Relaxed structures: P-6m2 MoP(10-10) on P21/c HfO2(11-1)

4 cells of MoP(10-10) on 1 of HfO2(11-1), with [1-210] along [101]; the film is strained by +4.3% and +1.8% in the plane and −1.7% along its normal. The learned potential PET-MAD placed the film on the substrate, for up to three pairs of terminations. DFT then relaxed up to 6 Å on each side of the interface, with the rest of the substrate held and the rest of the film rigid, and the same atoms of each slab alone.

The interface (24 Hf, 20 Mo, 48 O and 20 P atoms), relaxed in r2SCAN+rVV10:
112
Lattice="6.7011 0 0 3.2166 6.506 0 0 0 44.8" pbc="T T F"
O 4.355 2.137 6.618
O 1.394 1.304 7.064
O 6.086 4.485 7.163
Hf 6.097 2.254 7.513
O 5.948 0.157 7.568
O 3.078 4.288 7.726
Hf 4.458 5.872 7.787
Hf 2.988 2.244 8.049
Hf 7.857 5.16 8.074
O 3.2 0.106 8.572
O 7.709 3.191 8.776
O 4.912 2.403 9.108
O 4.22 6.134 9.749
O 8.156 5.437 10.131
O 2.738 2.02 10.349
Hf 6.169 6.36 10.673
O 5.993 4.32 10.828
Hf 7.93 3.392 10.912
Hf 4.686 2.76 11.101
O 6.627 1.845 11.215
Hf 9.644 6.339 11.379
O 3.189 4.167 11.677
O 4.452 0.744 11.886
O 4.879 6.458 12.256
O 7.72 3.814 12.926
O 4.93 3.023 13.296
O 9.41 6.116 13.505
Hf 2.956 3.932 13.814
O 2.761 1.908 13.955
Hf 4.698 1.02 14.074
Hf 1.467 0.35 14.246
O 6.621 5.967 14.365
Hf 6.426 3.943 14.506
O 6.673 1.759 14.815
O 4.452 4.853 15.024
O 8.363 4.062 15.395
O 4.503 1.417 16.064
O 1.714 0.626 16.434
O 6.194 3.72 16.643
Hf 6.441 1.535 16.953
O 9.462 6.017 17.093
Hf 4.698 5.129 17.213
Hf 8.168 4.459 17.384
O 3.404 3.57 17.504
Hf 3.209 1.546 17.644
O 6.673 5.868 17.954
O 1.235 2.456 18.162
O 5.147 1.665 18.533
O 4.503 5.526 19.202
O 8.409 4.741 19.584
O 2.975 1.325 19.784
Hf 6.431 5.653 20.102
O 6.236 3.632 20.262
Hf 1.469 2.738 20.367
Hf 4.948 2.056 20.517
O 6.878 1.175 20.611
Hf 3.21 5.664 20.79
O 3.449 3.459 21.093
O 4.715 0.056 21.336
O 5.147 5.861 21.684
O 7.986 3.097 22.38
O 5.172 2.292 22.665
O 2.944 5.372 22.883
Hf 3.249 3.2 23.206
Hf 5.03 0.275 23.493
O 3.119 1.197 23.595
Hf 4.926 6.165 23.692
O 6.94 5.25 23.809
Hf 6.612 3.22 23.914
O 6.913 1.089 24.084
O 4.719 4.179 24.202
O 1.918 3.249 24.936
P 8.694 6.312 26.422
P 5.539 2.998 26.543
P 2.106 3.13 26.545
P 5.389 6.323 26.485
Mo 3.82 1.44 27.46
Mo 7.182 1.421 27.502
Mo 3.761 4.725 27.486
Mo 7.068 4.699 27.513
P 3.783 3.067 29.28
P 7.137 3.062 29.316
P 3.712 6.321 29.303
P 7.064 6.329 29.304
Mo 2.14 1.445 30.179
Mo 5.49 1.442 30.184
Mo 5.416 4.693 30.183
Mo 8.782 4.696 30.179
P 2.105 3.069 32.026
P 5.455 3.069 32.026
P 5.388 6.322 32.026
P 8.739 6.322 32.026
Mo 3.812 1.444 32.926
Mo 7.163 1.444 32.926
Mo 3.745 4.697 32.926
Mo 7.096 4.697 32.926
P 3.778 3.071 34.782
P 7.128 3.071 34.782
P 3.711 6.324 34.782
P 7.061 6.324 34.782
Mo 2.135 1.447 35.672
Mo 5.485 1.447 35.672
Mo 5.418 4.7 35.672
Mo 8.769 4.7 35.672
P 2.092 3.073 37.585
P 5.443 3.073 37.585
P 5.376 6.326 37.585
P 8.726 6.326 37.585
Mo 3.799 1.448 38.187
Mo 7.15 1.448 38.187
Mo 3.732 4.701 38.187
Mo 7.083 4.701 38.187

The slab of P21/c HfO2(11-1) alone (24 Hf and 48 O atoms), relaxed in r2SCAN+rVV10:
72
Lattice="6.7011 0 0 3.2166 6.506 0 0 0 32" pbc="T T F"
O 4.355 2.137 6.891
O 1.394 1.304 7.337
O 6.086 4.485 7.436
O 5.948 0.157 7.84
Hf 6.097 2.254 7.786
O 3.078 4.288 7.999
Hf 4.458 5.872 8.06
Hf 2.988 2.244 8.322
Hf 7.857 5.16 8.347
O 3.2 0.106 8.844
O 7.709 3.191 9.049
O 4.912 2.403 9.381
O 4.22 6.134 10.021
O 8.156 5.437 10.404
O 2.738 2.02 10.621
Hf 6.169 6.36 10.945
O 5.993 4.32 11.1
Hf 7.93 3.392 11.185
Hf 4.686 2.76 11.374
O 6.627 1.845 11.488
Hf 9.644 6.339 11.651
O 3.189 4.167 11.95
O 4.452 0.744 12.159
O 4.879 6.458 12.529
O 7.72 3.814 13.198
O 4.93 3.023 13.569
O 9.41 6.116 13.777
Hf 2.956 3.932 14.087
O 2.761 1.908 14.227
Hf 4.698 1.02 14.347
Hf 1.467 0.35 14.519
O 6.621 5.967 14.638
Hf 6.426 3.943 14.778
O 6.673 1.759 15.088
O 4.452 4.853 15.297
O 8.363 4.062 15.667
O 4.503 1.417 16.337
O 1.714 0.626 16.707
O 6.194 3.72 16.916
Hf 6.441 1.535 17.225
O 9.462 6.017 17.366
Hf 4.698 5.129 17.485
Hf 8.168 4.459 17.657
O 3.404 3.57 17.776
Hf 3.209 1.546 17.917
O 6.673 5.868 18.226
O 1.235 2.456 18.435
O 5.147 1.665 18.806
O 4.503 5.526 19.475
O 8.401 4.746 19.846
O 2.973 1.311 20.057
Hf 6.436 5.645 20.353
O 6.231 3.632 20.497
Hf 1.475 2.72 20.626
Hf 4.933 2.094 20.817
O 6.877 1.162 20.916
Hf 3.209 5.629 21.052
O 3.422 3.464 21.367
O 4.709 0.043 21.598
O 5.163 5.835 21.977
O 7.941 3.119 22.608
O 5.16 2.298 22.947
O 2.967 5.383 23.153
Hf 4.999 0.319 23.65
Hf 3.163 3.245 23.675
O 3.075 1.194 23.95
Hf 4.921 6.115 23.939
Hf 6.756 3.228 24.209
O 6.91 5.333 24.168
O 6.777 1.004 24.55
O 4.763 4.176 24.662
O 1.807 3.331 25.099

The strained slab of P-6m2 MoP(10-10) alone (20 Mo and 20 P atoms), relaxed in r2SCAN+rVV10:
40
Lattice="6.7011 0 0 3.2166 6.506 0 0 0 25.6" pbc="T T F"
P 2.101 3.063 7.01
P 5.455 3.079 7.027
P 5.378 6.323 7.028
P 8.73 6.343 7.01
Mo 3.807 1.449 8.006
Mo 7.159 1.449 8.005
Mo 3.727 4.704 8.005
Mo 7.103 4.701 8.005
P 3.773 3.077 9.803
P 7.126 3.076 9.805
P 3.705 6.328 9.805
P 7.058 6.327 9.804
Mo 2.133 1.448 10.687
Mo 5.481 1.45 10.687
Mo 5.415 4.702 10.687
Mo 8.766 4.702 10.685
P 2.099 3.075 12.53
P 5.449 3.075 12.53
P 5.383 6.328 12.53
P 8.733 6.328 12.53
Mo 3.806 1.451 13.43
Mo 7.157 1.451 13.43
Mo 3.739 4.704 13.43
Mo 7.09 4.704 13.43
P 3.772 3.077 15.286
P 7.122 3.077 15.286
P 3.705 6.33 15.286
P 7.055 6.33 15.286
Mo 2.129 1.453 16.176
Mo 5.479 1.453 16.176
Mo 5.412 4.706 16.176
Mo 8.763 4.706 16.176
P 2.087 3.079 18.089
P 5.437 3.079 18.089
P 5.37 6.332 18.089
P 8.721 6.332 18.089
Mo 3.793 1.454 18.691
Mo 7.144 1.454 18.691
Mo 3.726 4.707 18.691
Mo 7.077 4.707 18.691
